Relaxed structures from a DFT study of interstitial H near the interface of SiO2 on 4H-SiC(1-100)

They can include metastable forms and reference structures, such as a clean host or a free molecule. Learned potentials proposed many of the starting structures, and made any amorphous part.

A periodic cell (C80H5O69Si112, net moment 1 μB), relaxed in r2SCAN:
266
Lattice="12.3112 0 0 0 10.0772 0 -0.1149 0.7693 25.09" pbc="T T T"
Si 7.627 5.165 0.184
Si 4.534 5.276 0.17
C 7.765 7.069 0.202
C 1.494 7.181 0.235
C 4.61 7.19 0.151
H 3.04 10.028 0.171
Si 10.754 5.142 0.347
Si 1.484 5.291 0.31
C 10.746 7.034 0.369
Si 6.101 2.691 1.135
Si 3.032 2.781 1.12
C 9.157 4.54 1.125
C 6.08 4.575 1.05
Si 3.06 7.761 1.126
Si 6.167 7.771 1.051
Si 12.3 2.649 1.156
Si 9.189 2.696 1.223
C -0.006 4.535 1.172
C 3.039 4.675 1.181
Si 9.218 7.757 1.195
Si 12.286 7.759 1.18
C 3.047 9.63 1.195
C 12.239 9.637 1.19
C 6.172 9.654 1.157
C 9.197 9.652 1.176
Si 1.503 0.193 2.039
Si 4.597 0.203 2.019
C 1.532 2.086 2.029
C 4.556 2.101 2.002
Si 7.669 0.189 2.087
Si 10.727 0.185 2.093
C 7.638 2.085 2.065
C 10.747 2.08 2.07
Si 3.049 5.25 2.945
Si 6.114 5.216 2.873
Si 9.184 5.211 2.913
Si 12.287 5.2 2.946
C 3.057 7.138 2.916
C 6.152 7.116 2.851
C 9.211 7.108 2.946
C 12.289 7.101 2.941
Si 1.516 2.706 3.814
Si 4.574 2.709 3.796
Si 7.655 2.705 3.826
Si 10.745 2.702 3.832
C 1.515 4.595 3.839
C 4.589 4.6 3.803
C 7.648 4.593 3.799
C 10.731 4.59 3.814
Si 1.516 7.746 3.822
Si 7.667 7.735 3.809
Si 10.751 7.731 3.834
Si 4.606 7.752 3.781
C 1.503 9.634 3.819
C 4.599 9.64 3.802
C 7.671 9.623 3.844
C 10.738 9.62 3.851
Si 3.051 0.183 4.696
Si 6.127 0.186 4.707
Si 9.206 0.18 4.733
Si 12.282 0.183 4.72
C 3.047 2.079 4.698
C 6.115 2.08 4.689
C 9.203 2.078 4.715
C 12.284 2.081 4.708
Si 1.507 5.225 5.614
Si 4.59 5.226 5.581
Si 7.66 5.225 5.583
Si 10.738 5.224 5.595
C 1.513 7.12 5.606
C 4.599 7.123 5.57
C 7.669 7.117 5.588
C 10.747 7.115 5.608
Si 3.044 2.703 6.47
Si 6.125 2.703 6.458
Si 9.208 2.704 6.49
Si 12.277 2.705 6.483
C 3.054 4.594 6.493
C 6.122 4.591 6.464
C 9.204 4.594 6.481
C 12.269 4.594 6.497
Si -0.031 7.741 6.502
Si 3.06 7.741 6.481
Si 6.134 7.745 6.472
Si 9.208 7.742 6.49
C 3.049 9.63 6.476
C 6.131 9.632 6.48
C 9.213 9.63 6.503
C 12.279 9.629 6.495
C 4.59 2.076 7.326
C 1.497 2.078 7.358
C 7.664 2.078 7.355
C 10.75 2.086 7.396
Si 1.507 10.258 7.372
Si 4.588 10.258 7.358
Si 7.671 10.261 7.373
Si 10.751 10.263 7.399
Si 6.123 5.225 8.233
C 6.144 7.117 8.244
Si 3.056 5.222 8.281
Si 9.206 5.228 8.262
Si 12.26 5.225 8.281
C 3.063 7.114 8.269
C 9.21 7.121 8.268
C 12.271 7.115 8.288
Si 1.49 2.706 9.124
Si 4.6 2.706 9.078
Si 7.663 2.705 9.124
C 7.655 4.593 9.099
Si 4.62 7.733 9.145
C 1.5 9.61 9.14
C 4.592 9.617 9.126
C 7.679 9.632 9.147
Si 10.74 2.715 9.183
C 1.489 4.591 9.15
C 4.61 4.594 9.167
C 10.726 4.604 9.212
Si 1.513 7.733 9.154
Si 7.674 7.747 9.153
Si 10.73 7.748 9.187
C 10.757 9.637 9.18
C 3.06 2.058 9.913
C 6.111 2.068 9.962
C 9.194 2.077 10.026
Si 3.045 10.225 10.025
Si 6.125 10.26 9.998
C -0.018 2.108 10.114
Si -0.009 10.264 10.104
Si 9.217 10.269 10.051
Si 7.646 5.232 10.848
Si 1.483 5.233 10.922
C 1.516 7.122 10.938
C 4.665 7.108 10.931
C 7.679 7.13 10.939
H 1.488 0.939 10.989
Si 4.65 5.218 10.982
Si 10.714 5.254 11.022
C 10.707 7.143 10.996
Si 3.041 2.711 11.616
Si 6.067 2.672 11.716
C 3.036 4.59 11.749
Si 9.206 2.681 11.8
C 9.119 4.557 11.779
Si -0.038 7.749 11.821
Si 3.114 7.686 11.784
Si 6.172 7.798 11.834
C 3.09 9.544 11.814
C 6.137 9.671 11.767
C 9.214 9.69 11.843
Si -0.025 2.76 11.94
C 6.206 4.545 11.861
C -0.049 4.648 11.933
Si 9.172 7.813 11.88
C -0.048 9.599 11.904
C 4.514 2.084 12.595
C 7.601 2.111 12.636
C 1.613 2.063 12.668
C 10.729 2.082 12.725
Si 1.561 10.215 12.672
Si 4.594 10.267 12.664
Si 7.645 10.323 12.679
Si 10.75 10.284 12.805
O 8.696 4.94 13.152
O 3.284 6.917 13.241
O 12.236 7.093 13.325
Si 7.152 4.444 13.528
Si 2.99 5.327 13.459
O 6.38 7.488 13.464
O 8.971 7.557 13.514
Si 0.078 5.497 13.624
H 10.655 2.474 13.75
O 7.305 2.831 13.89
O 2.126 2.514 13.968
Si 3.775 2.766 14.134
H 4.637 9.824 14.073
O 1.561 5.231 14.2
O 1.714 9.717 14.216
O 7.605 9.713 14.195
O 4.008 4.395 14.33
Si 7.651 8.083 14.342
O 10.803 9.83 14.38
O 11.375 5.074 14.805
O 6.648 5.117 14.872
O 4.214 2.068 15.496
O 2.785 7.74 15.74
Si 1.753 9 15.658
O 7.644 7.803 15.936
Si 11.179 9.402 15.903
O 0.23 8.515 15.961
Si 11.323 4.673 16.372
Si 6.103 5.16 16.391
O 11.009 3.085 16.459
O 5.069 6.41 16.452
O 9.95 8.657 16.61
O 2.273 10.099 16.746
O 11.504 0.603 16.82
Si 3.98 7.526 16.829
Si 4.193 2.834 16.925
O 5.478 3.785 16.971
O 2.944 3.851 17.081
O 0.44 4.923 17.137
O 10.113 5.447 17.091
O 4.616 9.025 17.096
Si 8.498 8.342 17.246
O 7.411 5.268 17.285
Si 11.689 2.027 17.478
O 0.929 2.416 17.717
Si 3.577 10.147 17.723
Si 1.526 3.921 17.833
O 4.162 1.57 17.944
Si 8.793 5.529 18.025
O 7.769 9.633 17.961
O 3.247 7.096 18.216
O 8.67 7.138 18.357
O 11.025 2.149 18.939
O 8.895 4.36 19.164
O 3.172 9.587 19.192
O 1.807 4.33 19.369
Si 8.018 10.2 19.497
Si 3.33 8.008 19.557
O 9.593 9.789 19.612
O 7.89 1.782 19.783
O 4.815 7.774 20.141
Si 8.56 3.241 20.325
O 11.694 8.153 20.342
Si 11.28 2.158 20.54
O 2.086 7.593 20.476
O 7.015 9.311 20.471
Si 10.673 9.371 20.737
Si 1.205 4.335 20.869
O 0.202 3.077 21.02
O 11.54 10.713 21.044
O 9.903 2.782 21.114
O 0.384 5.73 21.06
Si 0.608 7.338 21.07
Si 6.109 8.062 21.062
O 6.933 6.669 21.232
O 7.778 4.172 21.441
O 2.44 4.144 21.937
O 9.673 8.976 21.937
Si 7.798 5.643 22.159
O 9.239 6.424 22.346
O 5.491 8.334 22.526
O 0.613 7.896 22.574
Si 9.374 7.891 23.063
O 2.936 8.959 23.109
Si 2.745 4.505 23.485
Si 1.405 8.789 23.642
Si 4.474 8.924 23.61
O 4.096 5.416 23.749
O 7.308 5.469 23.709
O 0.771 10.304 23.683
O 4.965 10.491 23.735
O 7.647 0.898 23.855
O 10.496 0.869 23.886
O 1.46 5.419 23.9
O 7.998 8.242 23.899
H 10.697 5.492 24.027
O 10.651 8.126 24.042
Si 11.985 1.036 24.561
Si 6.172 1.115 24.551
Si 9.071 1.204 24.596
O 2.86 3.259 24.562
O 5.96 2.725 24.744
O -0.091 2.656 24.764
O 9.081 2.826 24.811

A periodic cell (C80H5O69Si112, charge -1), relaxed in r2SCAN:
266
Lattice="12.3112 0 0 0 10.0772 0 -0.1149 0.7693 25.09" pbc="T T T"
C 4.603 7.174 0.148
Si 7.622 5.155 0.187
Si 4.528 5.261 0.167
C 7.762 7.058 0.198
C 1.488 7.16 0.225
H 3.032 10.009 0.161
Si 10.747 5.124 0.343
Si 1.478 5.27 0.303
C 10.742 7.016 0.365
C 6.073 4.56 1.045
Si 6.161 7.756 1.046
Si 12.294 2.629 1.144
Si 6.093 2.675 1.125
Si 3.027 2.763 1.114
C 9.15 4.523 1.12
Si 3.053 7.743 1.121
C 6.164 9.639 1.147
Si 9.181 2.678 1.214
C 12.299 4.515 1.162
C 3.033 4.657 1.174
Si 9.213 7.742 1.192
Si 12.281 7.739 1.177
C 3.04 9.611 1.185
C 9.189 9.636 1.167
C 12.232 9.618 1.179
Si 1.497 0.175 2.031
Si 4.59 0.185 2.012
C 1.526 2.067 2.015
C 4.551 2.084 1.991
Si 7.66 0.172 2.08
Si 10.721 0.167 2.084
C 7.627 2.068 2.053
C 10.741 2.062 2.054
C 6.145 7.099 2.841
Si 3.042 5.231 2.939
Si 6.106 5.2 2.869
Si 9.177 5.193 2.91
Si 12.28 5.18 2.94
C 3.05 7.119 2.907
C 9.204 7.09 2.939
C 12.284 7.082 2.933
Si 1.51 2.687 3.803
Si 4.568 2.692 3.787
Si 7.642 2.687 3.817
Si 10.737 2.683 3.82
C 1.508 4.576 3.829
C 4.581 4.582 3.794
C 7.638 4.575 3.79
C 10.724 4.571 3.804
Si 1.51 7.727 3.818
Si 4.599 7.734 3.775
Si 7.659 7.717 3.805
Si 10.745 7.712 3.831
C 1.497 9.615 3.807
C 4.591 9.622 3.79
C 7.661 9.605 3.833
C 10.731 9.601 3.839
Si 3.044 0.164 4.689
Si 6.117 0.168 4.701
Si 9.196 0.161 4.721
Si 12.276 0.164 4.712
C 3.043 2.061 4.68
C 6.104 2.063 4.684
C 9.19 2.059 4.691
C 12.278 2.061 4.689
Si 1.5 5.205 5.61
Si 4.581 5.208 5.577
Si 7.649 5.206 5.58
Si 10.731 5.203 5.59
C 1.506 7.1 5.596
C 4.592 7.104 5.558
C 7.659 7.098 5.578
C 10.74 7.095 5.598
Si 3.038 2.687 6.455
Si 6.11 2.685 6.461
Si 9.194 2.685 6.465
Si 12.27 2.685 6.467
C 3.046 4.577 6.483
C 6.11 4.573 6.458
C 9.194 4.574 6.465
C 12.263 4.574 6.485
Si 3.053 7.72 6.477
Si 6.125 7.726 6.468
Si 9.2 7.72 6.485
Si 12.275 7.719 6.5
C 3.042 9.609 6.463
C 6.12 9.615 6.47
C 9.201 9.608 6.485
C 12.274 9.608 6.481
C 1.501 2.058 7.323
C 4.57 2.061 7.331
C 7.656 2.061 7.338
C 10.729 2.063 7.346
Si 1.503 10.239 7.364
Si 4.576 10.242 7.353
Si 7.662 10.244 7.363
Si 10.739 10.241 7.38
Si 6.109 5.205 8.235
C 6.133 7.1 8.235
Si 3.041 5.202 8.284
Si 9.202 5.205 8.256
Si 12.256 5.2 8.284
C 3.057 7.094 8.257
C 9.201 7.096 8.256
C 12.269 7.093 8.278
Si 1.489 2.683 9.09
Si 4.564 2.689 9.101
Si 7.658 2.689 9.113
Si 10.724 2.695 9.127
C 1.483 4.567 9.148
C 7.647 4.576 9.085
Si 4.61 7.717 9.14
Si 7.668 7.729 9.146
C 1.501 9.597 9.135
C 4.579 9.604 9.117
C 7.671 9.615 9.132
C 10.742 9.599 9.149
C 4.594 4.577 9.168
C 10.716 4.581 9.194
Si 1.511 7.716 9.154
Si 10.724 7.717 9.184
C -0.04 2.018 9.914
C 6.101 2.053 9.937
C 3.014 2.042 9.958
C 9.197 2.059 10.002
Si -0.033 10.226 10.05
Si 3.038 10.219 10.018
Si 6.118 10.247 9.985
Si 9.216 10.252 10.034
Si 7.65 5.22 10.835
H -0.022 2.44 10.922
Si 1.436 5.212 10.947
C 1.519 7.117 10.926
C 4.655 7.106 10.924
C 7.675 7.117 10.928
Si 4.625 5.208 10.989
Si 10.75 5.229 11.032
C 10.714 7.135 10.99
Si 2.97 2.705 11.688
Si 6.068 2.668 11.684
Si 9.235 2.669 11.783
C 6.206 4.54 11.838
C 9.127 4.546 11.756
C 3.011 4.589 11.764
Si -0.022 7.743 11.839
Si 3.098 7.698 11.778
Si 6.168 7.79 11.826
C 3.055 9.58 11.801
C 6.128 9.662 11.751
C 9.217 9.674 11.819
Si 9.18 7.798 11.862
C -0.024 9.64 11.861
C 12.254 4.69 11.954
C 4.534 2.094 12.569
C 7.606 2.105 12.588
Si 4.583 10.283 12.643
Si 7.649 10.321 12.642
Si 1.54 10.24 12.718
Si 10.762 10.277 12.785
C 1.612 2.062 12.867
C 10.641 2.059 12.864
Si -0.055 3.091 13.127
O 8.701 4.929 13.135
O 3.315 6.935 13.229
O -0.02 7.114 13.335
Si 7.158 4.426 13.497
Si 2.995 5.347 13.472
O 6.383 7.498 13.461
O 8.967 7.55 13.496
Si 0.066 5.47 13.728
H 10.171 2.205 13.854
O 7.321 2.814 13.854
H 4.619 9.83 14.051
O 2.342 2.303 14.158
Si 3.92 2.764 14.161
O 1.69 9.607 14.204
O 7.616 9.731 14.166
O 4.041 4.41 14.308
O 1.608 5.309 14.266
Si 7.664 8.103 14.319
O 10.833 9.706 14.334
O 6.601 5.083 14.829
O 11.381 5.535 15.044
O 4.546 2.163 15.505
Si 1.789 8.995 15.681
O 2.833 7.739 15.775
O 7.675 7.856 15.921
Si 11.196 9.434 15.89
O 0.265 8.588 16.087
Si 6.214 5.181 16.387
O 11.039 3.296 16.509
Si 11.432 4.876 16.501
O 5.181 6.435 16.495
O 11.461 0.761 16.636
O 9.974 8.731 16.674
O 2.378 10.14 16.693
Si 4.051 7.525 16.836
Si 4.36 2.863 16.949
O 3.053 3.808 17.068
O 5.599 3.872 17.127
O 7.65 5.272 17.075
O 4.693 9.022 17.098
O 0.601 4.999 17.197
Si 8.498 8.395 17.245
Si 11.701 2.126 17.402
O 10.326 5.598 17.431
O 0.955 2.447 17.672
Si 3.662 10.165 17.691
Si 1.635 3.912 17.816
O 4.282 1.569 17.934
O 7.755 9.684 17.963
Si 8.851 5.596 18.069
O 3.314 7.094 18.224
O 8.583 7.196 18.377
O 11.047 2.126 18.882
O 8.795 4.408 19.195
O 3.217 9.609 19.155
O 1.937 4.266 19.371
Si 3.357 8.035 19.54
Si 8.012 10.217 19.503
O 9.585 9.799 19.619
O 7.877 1.794 19.805
O 4.823 7.795 20.167
Si 8.546 3.255 20.332
O 11.698 8.156 20.333
O 2.093 7.649 20.445
Si 11.293 2.163 20.479
O 7.024 9.318 20.488
Si 10.678 9.377 20.728
Si 1.255 4.316 20.829
O 11.54 0.648 21.021
O 0.219 3.08 20.959
O 0.444 5.725 20.989
Si 0.627 7.338 21.034
O 9.925 2.806 21.06
Si 6.124 8.065 21.075
O 6.94 6.663 21.233
O 7.78 4.15 21.488
O 2.451 4.117 21.939
O 9.691 8.966 21.935
Si 7.799 5.637 22.167
O 9.243 6.414 22.346
O 5.511 8.322 22.546
O 0.625 7.859 22.555
Si 9.386 7.882 23.06
O 2.934 8.939 23.103
Si 2.744 4.487 23.483
Si 1.4 8.761 23.63
Si 4.471 8.909 23.61
O 4.093 5.402 23.745
O 7.301 5.47 23.712
O 0.758 10.274 23.666
O 4.952 10.48 23.729
O 7.638 0.881 23.846
O 10.486 0.851 23.877
O 1.455 5.398 23.893
O 8.011 8.231 23.898
H 10.688 5.477 24.022
O 10.664 8.11 24.038
Si 6.163 1.101 24.544
Si 11.978 1.013 24.55
Si 9.062 1.187 24.59
O 2.86 3.239 24.556
O 5.953 2.711 24.732
O -0.094 2.632 24.751
O 9.071 2.81 24.8

A periodic cell (C80H5O69Si112, net moment 1 μB), relaxed in r2SCAN:
266
Lattice="12.3112 0 0 0 10.0772 0 -0.1149 0.7693 25.09" pbc="T T T"
C 4.6 7.184 0.145
Si 7.622 5.159 0.175
Si 4.526 5.272 0.163
C 7.759 7.064 0.191
C 1.485 7.17 0.226
H 3.028 10.02 0.162
Si 10.746 5.134 0.339
Si 1.476 5.28 0.297
C 10.74 7.026 0.365
C 6.072 4.57 1.04
Si 6.158 7.766 1.04
Si 12.291 2.64 1.144
Si 6.09 2.685 1.124
Si 3.023 2.774 1.109
C 9.149 4.533 1.118
Si 3.05 7.754 1.118
C 6.16 9.649 1.147
Si 9.179 2.688 1.213
C 12.297 4.526 1.161
C 3.031 4.667 1.171
Si 12.278 7.75 1.175
Si 9.209 7.751 1.187
C 3.037 9.622 1.187
C 9.186 9.646 1.168
C 12.229 9.628 1.181
Si 1.493 0.186 2.03
Si 4.586 0.196 2.01
C 1.524 2.079 2.018
C 4.546 2.094 1.992
Si 7.657 0.182 2.077
Si 10.718 0.177 2.083
C 7.626 2.079 2.053
C 10.738 2.072 2.058
C 6.141 7.11 2.841
Si 3.038 5.243 2.935
Si 6.103 5.21 2.862
Si 9.173 5.204 2.904
Si 12.277 5.192 2.936
C 3.046 7.13 2.907
C 9.2 7.101 2.938
C 12.28 7.093 2.934
Si 1.506 2.699 3.803
Si 4.562 2.703 3.785
Si 7.64 2.698 3.812
Si 10.734 2.695 3.82
C 1.504 4.588 3.83
C 4.577 4.593 3.793
C 7.635 4.587 3.788
C 10.72 4.583 3.804
Si 1.506 7.739 3.815
Si 4.594 7.745 3.771
Si 7.655 7.728 3.799
Si 10.74 7.724 3.826
C 1.492 9.627 3.811
C 4.586 9.633 3.793
C 7.658 9.616 3.834
C 10.728 9.613 3.842
Si 3.038 0.177 4.689
Si 6.113 0.179 4.697
Si 9.192 0.174 4.72
Si 12.272 0.177 4.712
C 3.035 2.073 4.689
C 6.102 2.073 4.679
C 9.188 2.071 4.697
C 12.274 2.074 4.698
Si 1.495 5.218 5.605
Si 4.576 5.22 5.572
Si 7.645 5.219 5.572
Si 10.725 5.217 5.584
C 1.5 7.113 5.599
C 4.585 7.117 5.561
C 7.653 7.111 5.578
C 10.735 7.108 5.6
Si 6.109 2.696 6.448
Si 3.031 2.698 6.461
Si 9.19 2.697 6.467
Si 12.264 2.698 6.472
C 3.04 4.589 6.485
C 6.107 4.585 6.454
C 9.189 4.587 6.466
C 12.256 4.588 6.487
Si 3.046 7.735 6.474
Si 6.119 7.738 6.464
Si 9.193 7.735 6.478
Si 12.268 7.735 6.494
C 3.033 9.624 6.472
C 6.116 9.625 6.471
C 9.197 9.622 6.49
C 12.269 9.623 6.489
C 4.574 2.071 7.32
C 7.649 2.071 7.338
Si 4.574 10.253 7.349
C 1.487 2.073 7.353
C 10.726 2.078 7.364
Si 1.494 10.256 7.372
Si 7.656 10.255 7.361
Si 10.733 10.256 7.381
Si 6.107 5.218 8.224
Si 9.189 5.221 8.247
C 6.127 7.11 8.236
Si 3.04 5.217 8.274
Si 12.247 5.219 8.272
C 3.047 7.112 8.264
C 9.193 7.113 8.256
C 12.26 7.112 8.281
Si 1.475 2.696 9.122
Si 4.577 2.7 9.075
Si 7.645 2.698 9.106
Si 10.713 2.707 9.142
C 1.475 4.583 9.143
C 7.64 4.587 9.086
Si 4.606 7.724 9.141
Si 7.659 7.739 9.143
C 4.58 9.609 9.12
C 7.663 9.624 9.136
C 4.595 4.589 9.159
C 10.706 4.598 9.193
Si 1.5 7.736 9.152
Si 10.713 7.735 9.174
C 1.488 9.627 9.158
C 10.733 9.622 9.162
C 3.052 2.062 9.941
C 6.096 2.06 9.945
C 9.175 2.069 10.004
C 12.236 2.094 10.05
Si 3.052 10.225 10.018
Si 6.113 10.254 9.991
Si 9.199 10.262 10.037
Si 12.255 10.252 10.074
Si 7.634 5.225 10.835
Si 1.472 5.222 10.914
C 1.506 7.114 10.929
C 4.649 7.104 10.932
C 7.666 7.123 10.929
Si 4.638 5.212 10.975
Si 10.697 5.245 11.004
C 10.695 7.132 10.984
H 1.514 1.433 11.357
Si 3.055 2.72 11.678
Si 6.07 2.667 11.693
C 3.026 4.586 11.746
Si 9.189 2.671 11.778
C 6.198 4.539 11.846
C 9.105 4.549 11.769
Si -0.049 7.737 11.808
Si 3.095 7.684 11.786
Si 6.162 7.79 11.832
C 3.06 9.559 11.813
C 6.122 9.662 11.761
C 9.206 9.678 11.829
Si 12.218 2.742 11.87
C 12.243 4.628 11.914
Si 9.161 7.803 11.867
C -0.045 9.592 11.884
C 1.503 1.915 12.362
C 4.543 2.085 12.601
C 7.596 2.1 12.612
C 10.702 2.063 12.707
Si 1.539 10.159 12.737
Si 4.581 10.269 12.664
Si 7.636 10.316 12.662
Si 10.746 10.263 12.794
O 8.682 4.937 13.142
O 3.251 6.909 13.242
O 12.245 7.068 13.308
Si 7.139 4.431 13.517
Si 2.993 5.308 13.456
O 6.38 7.483 13.464
O 8.968 7.554 13.503
Si 0.076 5.47 13.611
H 10.649 2.475 13.725
O 7.308 2.817 13.864
H 4.617 9.822 14.073
Si 3.947 2.75 14.21
O 1.557 5.159 14.173
O 1.688 9.576 14.224
O 7.604 9.716 14.181
O 4.046 4.408 14.301
Si 7.654 8.088 14.335
O 2.379 2.285 14.379
O 10.837 9.789 14.366
O 11.386 5.092 14.82
O 6.587 5.061 14.862
O 4.665 2.192 15.529
Si 1.777 8.94 15.698
O 2.823 7.691 15.781
O 7.66 7.821 15.929
Si 11.206 9.391 15.902
O 0.247 8.486 16.024
Si 11.419 4.693 16.389
Si 6.195 5.168 16.425
O 11.061 3.115 16.474
O 5.171 6.426 16.507
O 9.963 8.678 16.617
O 2.333 10.087 16.718
O 11.541 0.622 16.77
Si 4.039 7.506 16.858
Si 4.367 2.852 16.979
O 3.039 3.778 17.042
O 0.574 4.904 17.082
O 7.623 5.253 17.114
O 4.664 9.011 17.102
O 5.576 3.885 17.206
O 10.291 5.502 17.202
Si 8.51 8.352 17.245
Si 11.737 2.028 17.463
O 0.98 2.395 17.712
Si 3.626 10.14 17.711
Si 1.624 3.881 17.798
O 4.24 1.548 17.937
Si 8.895 5.544 18.019
O 7.778 9.636 17.968
O 3.299 7.08 18.241
O 8.681 7.144 18.353
O 11.06 2.121 18.919
O 8.911 4.372 19.157
O 3.194 9.59 19.175
O 1.89 4.302 19.339
Si 8.038 10.205 19.501
Si 3.358 8.017 19.564
O 9.613 9.791 19.608
O 7.915 1.788 19.781
O 4.841 7.798 20.154
Si 8.589 3.248 20.316
O 11.713 8.152 20.328
Si 11.312 2.152 20.518
O 2.109 7.616 20.478
O 7.042 9.321 20.487
Si 10.695 9.369 20.731
Si 1.253 4.325 20.826
O 0.243 3.071 20.975
O 0.427 5.721 21
Si 0.628 7.331 21.05
O 11.56 10.712 21.042
O 9.941 2.793 21.091
Si 6.134 8.073 21.076
O 6.95 6.674 21.233
O 7.804 4.171 21.435
O 2.463 4.141 21.921
O 9.695 8.967 21.929
Si 7.814 5.641 22.154
O 9.254 6.419 22.344
O 5.507 8.334 22.539
O 0.615 7.868 22.563
Si 9.387 7.888 23.057
O 2.93 8.947 23.101
Si 2.747 4.499 23.473
Si 1.398 8.772 23.631
Si 4.468 8.919 23.606
O 4.094 5.413 23.742
O 7.314 5.462 23.7
O 0.759 10.286 23.67
O 4.949 10.489 23.729
O 7.635 0.89 23.847
O 10.485 0.86 23.877
O 1.456 5.407 23.887
O 8.009 8.237 23.891
H 10.688 5.485 24.02
O 10.661 8.122 24.039
Si 6.159 1.11 24.542
Si 11.976 1.023 24.551
Si 9.06 1.196 24.588
O 2.857 3.252 24.551
O 5.949 2.721 24.733
O -0.098 2.643 24.753
O 9.072 2.819 24.8
